Relaxed structures from a DFT study of NiCp(NO) adsorbed on Si-terminated NiSi2(111)

They can include metastable forms and reference structures, such as a clean host or a free molecule. Learned potentials proposed many of the starting structures, and made any amorphous part.

A slab (C5H5NNi37OSi72), relaxed in rev-vdW-DF2 with the first 54 atoms held:
121
Lattice="11.5344 0 0 -5.7672 9.9891 0 0 0 27.5" pbc="T T F"
Si 0 2.22 6
Si 3.845 2.22 6
Si 7.69 2.22 6
Si -1.922 5.55 6
Si 1.922 5.55 6
Si 5.767 5.55 6
Si -3.845 8.879 6
Si 0 8.879 6
Si 3.845 8.879 6
Ni 1.922 1.11 6.785
Ni 5.767 1.11 6.785
Ni 9.612 1.11 6.785
Ni 0 4.44 6.785
Ni 3.845 4.44 6.785
Ni 7.69 4.44 6.785
Ni -1.922 7.769 6.785
Ni 1.922 7.769 6.785
Ni 5.767 7.769 6.785
Si 0 0 7.57
Si 3.845 0 7.57
Si 7.69 0 7.57
Si -1.922 3.33 7.57
Si 1.922 3.33 7.57
Si 5.767 3.33 7.57
Si -3.845 6.659 7.57
Si 0 6.659 7.57
Si 3.845 6.659 7.57
Si 1.922 1.11 9.139
Si 5.767 1.11 9.139
Si 9.612 1.11 9.139
Si 0 4.44 9.139
Si 3.845 4.44 9.139
Si 7.69 4.44 9.139
Si -1.922 7.769 9.139
Si 1.922 7.769 9.139
Si 5.767 7.769 9.139
Ni 0 0 9.924
Ni 3.845 0 9.924
Ni 7.69 0 9.924
Ni -1.922 3.33 9.924
Ni 1.922 3.33 9.924
Ni 5.767 3.33 9.924
Ni -3.845 6.659 9.924
Ni 0 6.659 9.924
Ni 3.845 6.659 9.924
Si 0 2.22 10.709
Si 3.845 2.22 10.709
Si 7.69 2.22 10.709
Si -1.922 5.55 10.709
Si 1.922 5.55 10.709
Si 5.767 5.55 10.709
Si -3.845 8.879 10.709
Si 0 8.879 10.709
Si 3.845 8.879 10.709
Si -1.898 3.307 12.276
Si 1.939 3.317 12.278
Si 5.804 3.315 12.269
Si -3.79 6.637 12.27
Si 0.02 6.64 12.285
Si 3.873 6.646 12.284
Si -5.739 9.967 12.276
Si -1.889 9.966 12.259
Si 1.949 9.97 12.277
Ni 3.876 2.187 13.031
Ni 5.83 5.546 13.036
Ni -3.798 8.857 13.047
Ni 0.025 2.196 13.055
Ni 7.711 2.2 13.058
Ni -1.887 5.505 13.11
Ni 1.939 5.539 13.067
Ni 0.022 8.871 13.072
Ni 3.874 8.862 13.07
Si 3.891 4.427 13.743
Si 1.955 1.085 13.829
Si 5.813 7.756 13.829
Si 5.796 1.097 13.876
Si 9.639 1.098 13.861
Si 0.048 4.399 13.913
Si 7.713 4.407 13.906
Si -1.886 7.737 13.873
Si 1.945 7.759 13.853
Si 0.022 2.164 15.445
Si 3.876 2.185 15.38
Si 7.744 2.173 15.444
Si 5.837 5.543 15.416
Si -3.778 8.839 15.426
Si -1.886 5.481 15.51
Si 1.94 5.548 15.475
Si 0.02 8.881 15.463
Si 3.89 8.863 15.459
Ni 3.888 4.45 15.955
Ni 1.961 1.068 16.115
Ni 1.938 7.784 16.149
Ni 5.836 7.764 16.11
Ni 5.774 1.135 16.206
Ni 9.648 1.076 16.172
Ni 0.073 4.362 16.239
Ni 7.677 4.372 16.246
Ni -1.87 7.714 16.18
Si 2.096 3.249 16.923
Si -1.888 3.283 16.935
Si -3.822 6.624 16.926
Si 0.06 6.615 16.925
Si 3.889 6.67 16.866
Si -5.709 9.963 16.891
Si -1.9 9.963 16.909
Si 1.939 9.985 16.91
Si 5.696 3.318 17.039
N 4.292 4.095 17.917
O 3.128 3.225 18.315
Ni 4.277 5.734 18.81
H 4.016 8.434 19.501
C 4.16 7.441 19.924
H 6.404 7.256 20.006
C 5.426 6.831 20.219
H 2.045 6.752 20.316
C 3.113 6.562 20.388
C 5.16 5.557 20.773
C 3.731 5.397 20.885
H 5.902 4.814 21.055
H 3.222 4.503 21.238

A slab (C5H5NNi37OSi72), relaxed in rev-vdW-DF2 with the first 54 atoms held:
121
Lattice="11.5344 0 0 -5.7672 9.9891 0 0 0 27.5" pbc="T T F"
Si 0 2.22 6
Si 3.845 2.22 6
Si 7.69 2.22 6
Si -1.922 5.55 6
Si 1.922 5.55 6
Si 5.767 5.55 6
Si -3.845 8.879 6
Si 0 8.879 6
Si 3.845 8.879 6
Ni 1.922 1.11 6.785
Ni 5.767 1.11 6.785
Ni 9.612 1.11 6.785
Ni 0 4.44 6.785
Ni 3.845 4.44 6.785
Ni 7.69 4.44 6.785
Ni -1.922 7.769 6.785
Ni 1.922 7.769 6.785
Ni 5.767 7.769 6.785
Si 0 0 7.57
Si 3.845 0 7.57
Si 7.69 0 7.57
Si -1.922 3.33 7.57
Si 1.922 3.33 7.57
Si 5.767 3.33 7.57
Si -3.845 6.659 7.57
Si 0 6.659 7.57
Si 3.845 6.659 7.57
Si 1.922 1.11 9.139
Si 5.767 1.11 9.139
Si 9.612 1.11 9.139
Si 0 4.44 9.139
Si 3.845 4.44 9.139
Si 7.69 4.44 9.139
Si -1.922 7.769 9.139
Si 1.922 7.769 9.139
Si 5.767 7.769 9.139
Ni 0 0 9.924
Ni 3.845 0 9.924
Ni 7.69 0 9.924
Ni -1.922 3.33 9.924
Ni 1.922 3.33 9.924
Ni 5.767 3.33 9.924
Ni -3.845 6.659 9.924
Ni 0 6.659 9.924
Ni 3.845 6.659 9.924
Si 0 2.22 10.709
Si 3.845 2.22 10.709
Si 7.69 2.22 10.709
Si -1.922 5.55 10.709
Si 1.922 5.55 10.709
Si 5.767 5.55 10.709
Si -3.845 8.879 10.709
Si 0 8.879 10.709
Si 3.845 8.879 10.709
Si -1.898 3.311 12.274
Si 1.953 3.311 12.283
Si 5.803 3.307 12.275
Si -3.812 6.646 12.266
Si 0.032 6.643 12.279
Si 3.877 6.639 12.278
Si -5.741 9.976 12.28
Si -1.887 9.974 12.276
Si 1.952 9.967 12.277
Ni 0.021 2.209 13.05
Ni 5.811 5.528 13.048
Ni -3.807 8.86 13.047
Ni 3.886 2.202 13.061
Ni 7.723 2.194 13.076
Ni -1.898 5.53 13.051
Ni 1.957 5.529 13.063
Ni 0.031 8.86 13.063
Ni 3.877 8.858 13.055
Si 1.952 1.096 13.818
Si 0.03 4.426 13.838
Si 3.887 4.42 13.833
Si 5.81 7.752 13.838
Si 5.799 1.084 13.879
Si 9.652 1.079 13.88
Si 7.726 4.415 13.863
Si -1.889 7.749 13.854
Si 1.955 7.754 13.86
Si -1.882 5.537 15.435
Si 5.838 5.518 15.426
Si -3.778 8.87 15.437
Si 0.03 2.224 15.456
Si 3.902 2.175 15.468
Si 7.743 2.175 15.469
Si 1.983 5.52 15.466
Si 0.056 8.848 15.46
Si 3.895 8.839 15.455
Ni 1.937 1.118 16.074
Ni 0.035 4.442 16.122
Ni 3.923 4.411 16.111
Ni 5.837 7.734 16.118
Ni 5.815 1.06 16.188
Ni 9.677 1.065 16.189
Ni 7.749 4.405 16.171
Ni 1.979 7.735 16.163
Ni -1.868 7.753 16.154
Si -1.857 3.298 16.901
Si 1.967 3.322 16.92
Si 5.816 3.302 16.889
Si -3.794 6.642 16.893
Si 0.042 6.639 16.894
Si 3.92 6.626 16.89
Si 1.982 9.954 16.924
Si -5.669 9.943 16.957
Si -1.932 9.97 17.008
Ni 2.196 0.573 18.503
N -5.117 9.598 18.707
C 2.097 3.476 18.868
H 2.567 4.468 19.01
H 4.021 2.332 19.325
C 2.932 2.336 19.386
H -0.065 3.965 19.404
C 0.79 3.312 19.568
O 5.806 9.135 19.664
C 2.151 1.596 20.295
C 0.83 2.225 20.379
H 2.528 0.864 21.011
H 0.01 1.842 20.983

A slab (C5H5NNi37OSi72), relaxed in rev-vdW-DF2 with the first 54 atoms held:
121
Lattice="11.5344 0 0 -5.7672 9.9891 0 0 0 27.5" pbc="T T F"
Si 0 2.22 6
Si 3.845 2.22 6
Si 7.69 2.22 6
Si -1.922 5.55 6
Si 1.922 5.55 6
Si 5.767 5.55 6
Si -3.845 8.879 6
Si 0 8.879 6
Si 3.845 8.879 6
Ni 1.922 1.11 6.785
Ni 5.767 1.11 6.785
Ni 9.612 1.11 6.785
Ni 0 4.44 6.785
Ni 3.845 4.44 6.785
Ni 7.69 4.44 6.785
Ni -1.922 7.769 6.785
Ni 1.922 7.769 6.785
Ni 5.767 7.769 6.785
Si 0 0 7.57
Si 3.845 0 7.57
Si 7.69 0 7.57
Si -1.922 3.33 7.57
Si 1.922 3.33 7.57
Si 5.767 3.33 7.57
Si -3.845 6.659 7.57
Si 0 6.659 7.57
Si 3.845 6.659 7.57
Si 1.922 1.11 9.139
Si 5.767 1.11 9.139
Si 9.612 1.11 9.139
Si 0 4.44 9.139
Si 3.845 4.44 9.139
Si 7.69 4.44 9.139
Si -1.922 7.769 9.139
Si 1.922 7.769 9.139
Si 5.767 7.769 9.139
Ni 0 0 9.924
Ni 3.845 0 9.924
Ni 7.69 0 9.924
Ni -1.922 3.33 9.924
Ni 1.922 3.33 9.924
Ni 5.767 3.33 9.924
Ni -3.845 6.659 9.924
Ni 0 6.659 9.924
Ni 3.845 6.659 9.924
Si 0 2.22 10.709
Si 3.845 2.22 10.709
Si 7.69 2.22 10.709
Si -1.922 5.55 10.709
Si 1.922 5.55 10.709
Si 5.767 5.55 10.709
Si -3.845 8.879 10.709
Si 0 8.879 10.709
Si 3.845 8.879 10.709
Si -1.891 3.299 12.278
Si 1.955 3.311 12.277
Si 5.793 3.306 12.284
Si -3.823 6.646 12.269
Si 0.032 6.646 12.259
Si 3.866 6.666 12.269
Si -5.733 9.971 12.276
Si -1.889 9.967 12.276
Si 1.958 9.962 12.287
Ni -1.879 5.538 13.032
Ni 1.949 5.544 13.048
Ni 5.769 5.548 13.034
Ni 0.037 2.198 13.057
Ni 3.875 2.195 13.07
Ni 7.721 2.182 13.068
Ni 0.027 8.843 13.073
Ni -3.809 8.855 13.058
Ni 3.896 8.874 13.109
Si 7.71 4.428 13.742
Si 0.037 4.421 13.827
Si 3.866 4.424 13.825
Si 1.951 1.078 13.862
Si 5.797 1.074 13.853
Si 9.657 1.108 13.911
Si -1.893 7.742 13.88
Si 5.816 7.743 13.908
Si 1.965 7.755 13.875
Si 0.086 2.172 15.45
Si -1.86 5.503 15.382
Si 1.969 5.533 15.427
Si 5.784 5.52 15.412
Si -3.783 8.857 15.44
Si 7.73 2.144 15.477
Si 3.884 2.173 15.459
Si 0.039 8.802 15.463
Si 3.934 8.854 15.509
Ni 7.703 4.384 15.956
Ni 0.063 4.399 16.114
Ni 3.863 4.407 16.106
Ni 5.795 1.023 16.15
Ni 1.984 1.062 16.174
Ni 9.691 1.117 16.239
Ni -1.899 7.67 16.211
Ni 1.994 7.746 16.182
Ni 5.882 7.697 16.246
Si 1.964 3.303 16.896
Si 5.783 3.27 16.867
Si -1.897 3.429 16.922
Si 0.059 6.599 16.912
Si 3.916 6.604 16.921
Si -5.696 9.947 16.936
Si -1.881 9.913 16.907
Si 1.977 9.969 16.926
Si -3.75 6.521 17.048
N 7.803 4.912 17.914
O -2.402 4.33 18.315
Ni 6.374 4.104 18.806
H 4.104 2.622 19.5
C 4.909 3.22 19.922
H 4.018 5.288 19.974
C 4.851 4.628 20.198
H 6.509 1.682 20.343
C 6.176 2.715 20.399
C 6.099 4.998 20.752
C 6.911 3.814 20.887
H 6.406 6.006 21.02
H 7.936 3.789 21.248

A slab (C5H5NNi37OSi72), relaxed in rev-vdW-DF2 with the first 54 atoms held:
121
Lattice="11.5344 0 0 -5.7672 9.9891 0 0 0 27.5" pbc="T T F"
Si 0 2.22 6
Si 3.845 2.22 6
Si 7.69 2.22 6
Si -1.922 5.55 6
Si 1.922 5.55 6
Si 5.767 5.55 6
Si -3.845 8.879 6
Si 0 8.879 6
Si 3.845 8.879 6
Ni 1.922 1.11 6.785
Ni 5.767 1.11 6.785
Ni 9.612 1.11 6.785
Ni 0 4.44 6.785
Ni 3.845 4.44 6.785
Ni 7.69 4.44 6.785
Ni -1.922 7.769 6.785
Ni 1.922 7.769 6.785
Ni 5.767 7.769 6.785
Si 0 0 7.57
Si 3.845 0 7.57
Si 7.69 0 7.57
Si -1.922 3.33 7.57
Si 1.922 3.33 7.57
Si 5.767 3.33 7.57
Si -3.845 6.659 7.57
Si 0 6.659 7.57
Si 3.845 6.659 7.57
Si 1.922 1.11 9.139
Si 5.767 1.11 9.139
Si 9.612 1.11 9.139
Si 0 4.44 9.139
Si 3.845 4.44 9.139
Si 7.69 4.44 9.139
Si -1.922 7.769 9.139
Si 1.922 7.769 9.139
Si 5.767 7.769 9.139
Ni 0 0 9.924
Ni 3.845 0 9.924
Ni 7.69 0 9.924
Ni -1.922 3.33 9.924
Ni 1.922 3.33 9.924
Ni 5.767 3.33 9.924
Ni -3.845 6.659 9.924
Ni 0 6.659 9.924
Ni 3.845 6.659 9.924
Si 0 2.22 10.709
Si 3.845 2.22 10.709
Si 7.69 2.22 10.709
Si -1.922 5.55 10.709
Si 1.922 5.55 10.709
Si 5.767 5.55 10.709
Si -3.845 8.879 10.709
Si 0 8.879 10.709
Si 3.845 8.879 10.709
Si -1.898 3.311 12.278
Si 1.958 3.309 12.276
Si 5.799 3.311 12.276
Si -3.811 6.636 12.276
Si 0.031 6.64 12.283
Si 3.879 6.637 12.277
Si -5.728 9.968 12.264
Si -1.885 9.972 12.274
Si 1.948 9.978 12.275
Ni 0.032 2.192 13.044
Ni -3.805 8.858 13.05
Ni 3.883 8.868 13.034
Ni 3.882 2.196 13.061
Ni 7.717 2.202 13.082
Ni -1.893 5.525 13.073
Ni 1.959 5.526 13.061
Ni 5.805 5.528 13.061
Ni 0.034 8.865 13.07
Si 1.962 1.085 13.845
Si 0.039 4.41 13.825
Si -1.88 7.744 13.838
Si 1.968 7.751 13.813
Si 5.805 7.751 13.83
Si 5.795 1.09 13.89
Si 9.648 1.089 13.853
Si 3.891 4.409 13.861
Si 7.72 4.421 13.884
Si 0.066 2.182 15.418
Si -3.752 8.83 15.431
Si 3.916 8.849 15.403
Si 3.898 2.184 15.462
Si 7.731 2.196 15.474
Si -1.88 5.501 15.477
Si 1.99 5.51 15.456
Si 5.819 5.517 15.456
Si 0.069 8.872 15.475
Ni 1.988 1.059 16.142
Ni 0.059 4.379 16.105
Ni -1.817 7.718 16.111
Ni 5.841 7.74 16.118
Ni 2.019 7.75 16.083
Ni 5.801 1.08 16.214
Ni 9.669 1.083 16.157
Ni 3.898 4.406 16.169
Ni 7.731 4.418 16.205
Si -5.722 9.958 16.816
Si -1.854 3.304 16.903
Si 1.969 3.27 16.89
Si 5.81 3.303 16.912
Si 0.11 6.616 16.862
Si 3.92 6.65 16.882
Si 1.983 9.951 16.885
Si -3.755 6.674 16.989
Si -1.894 9.87 17.036
Ni -2.591 8.041 18.526
C 0.183 6.528 18.809
H 0.74 5.588 18.98
H 1.82 8.055 19.213
N -3.904 8.87 19.175
O -4.903 9.5 19.2
H -1.823 5.602 19.374
C -1.206 6.499 19.375
C 0.804 7.728 19.423
C -1.339 7.597 20.229
C -0.1 8.359 20.219
H 0.061 9.284 20.77
H -2.13 7.731 20.967

A slab (C5H5NNi37OSi72), relaxed in rev-vdW-DF2 with the first 54 atoms held:
121
Lattice="11.5344 0 0 -5.7672 9.9891 0 0 0 27.5" pbc="T T F"
Si 0 2.22 6
Si 3.845 2.22 6
Si 7.69 2.22 6
Si -1.922 5.55 6
Si 1.922 5.55 6
Si 5.767 5.55 6
Si -3.845 8.879 6
Si 0 8.879 6
Si 3.845 8.879 6
Ni 1.922 1.11 6.785
Ni 5.767 1.11 6.785
Ni 9.612 1.11 6.785
Ni 0 4.44 6.785
Ni 3.845 4.44 6.785
Ni 7.69 4.44 6.785
Ni -1.922 7.769 6.785
Ni 1.922 7.769 6.785
Ni 5.767 7.769 6.785
Si 0 0 7.57
Si 3.845 0 7.57
Si 7.69 0 7.57
Si -1.922 3.33 7.57
Si 1.922 3.33 7.57
Si 5.767 3.33 7.57
Si -3.845 6.659 7.57
Si 0 6.659 7.57
Si 3.845 6.659 7.57
Si 1.922 1.11 9.139
Si 5.767 1.11 9.139
Si 9.612 1.11 9.139
Si 0 4.44 9.139
Si 3.845 4.44 9.139
Si 7.69 4.44 9.139
Si -1.922 7.769 9.139
Si 1.922 7.769 9.139
Si 5.767 7.769 9.139
Ni 0 0 9.924
Ni 3.845 0 9.924
Ni 7.69 0 9.924
Ni -1.922 3.33 9.924
Ni 1.922 3.33 9.924
Ni 5.767 3.33 9.924
Ni -3.845 6.659 9.924
Ni 0 6.659 9.924
Ni 3.845 6.659 9.924
Si 0 2.22 10.709
Si 3.845 2.22 10.709
Si 7.69 2.22 10.709
Si -1.922 5.55 10.709
Si 1.922 5.55 10.709
Si 5.767 5.55 10.709
Si -3.845 8.879 10.709
Si 0 8.879 10.709
Si 3.845 8.879 10.709
Si -1.881 3.317 12.272
Si 1.957 3.319 12.277
Si 5.796 3.311 12.278
Si -3.818 6.638 12.279
Si 0.033 6.641 12.28
Si 3.868 6.637 12.271
Si -5.739 9.97 12.279
Si -1.896 9.97 12.287
Si 1.955 9.966 12.275
Ni 7.737 2.205 13.033
Ni 3.871 8.847 13.049
Ni -3.822 8.856 13.05
Ni 0.043 2.206 13.054
Ni 3.875 2.211 13.063
Ni -1.887 5.529 13.06
Ni 1.955 5.534 13.082
Ni 5.786 5.525 13.052
Ni 0.04 8.856 13.062
Si 5.808 1.095 13.804
Si 9.655 1.084 13.815
Si 7.721 4.421 13.829
Si 1.959 1.085 13.859
Si 0.032 4.419 13.869
Si 3.874 4.424 13.892
Si 5.793 7.742 13.86
Si -1.892 7.751 13.855
Si 1.958 7.75 13.892
Si 7.748 2.184 15.422
Si 5.807 5.527 15.446
Si -3.821 8.838 15.443
Si 3.898 8.834 15.442
Si 0.058 2.187 15.457
Si 3.894 2.223 15.469
Si -1.882 5.514 15.468
Si 1.967 5.526 15.479
Si 0.072 8.841 15.469
Ni 5.81 1.084 16.046
Ni 9.677 1.05 16.079
Ni 7.716 4.406 16.101
Ni -1.881 7.739 16.145
Ni 1.978 1.075 16.155
Ni 0.041 4.407 16.167
Ni 3.898 4.42 16.215
Ni 5.815 7.736 16.17
Ni 1.976 7.755 16.217
Si 1.96 3.289 16.928
Si 9.619 3.253 16.925
Si -3.797 6.609 16.901
Si 0.029 6.631 16.922
Si 3.898 6.64 16.909
Si -5.73 9.971 16.91
Si -1.872 9.955 16.863
Si 7.715 0.057 16.972
Si 5.841 3.266 16.978
Ni 6.558 1.595 18.415
O 4.204 0.068 18.678
C 9.462 3.13 18.884
N 5.231 0.735 19.07
H -1.027 2.934 19.182
H -2.204 5.382 19.207
C 8.514 2.076 19.381
C 8.886 4.403 19.391
H 8.848 1.056 19.559
C 7.706 4.159 20.024
C 7.476 2.726 20.069
H 7.032 4.907 20.437
H 6.783 2.247 20.763
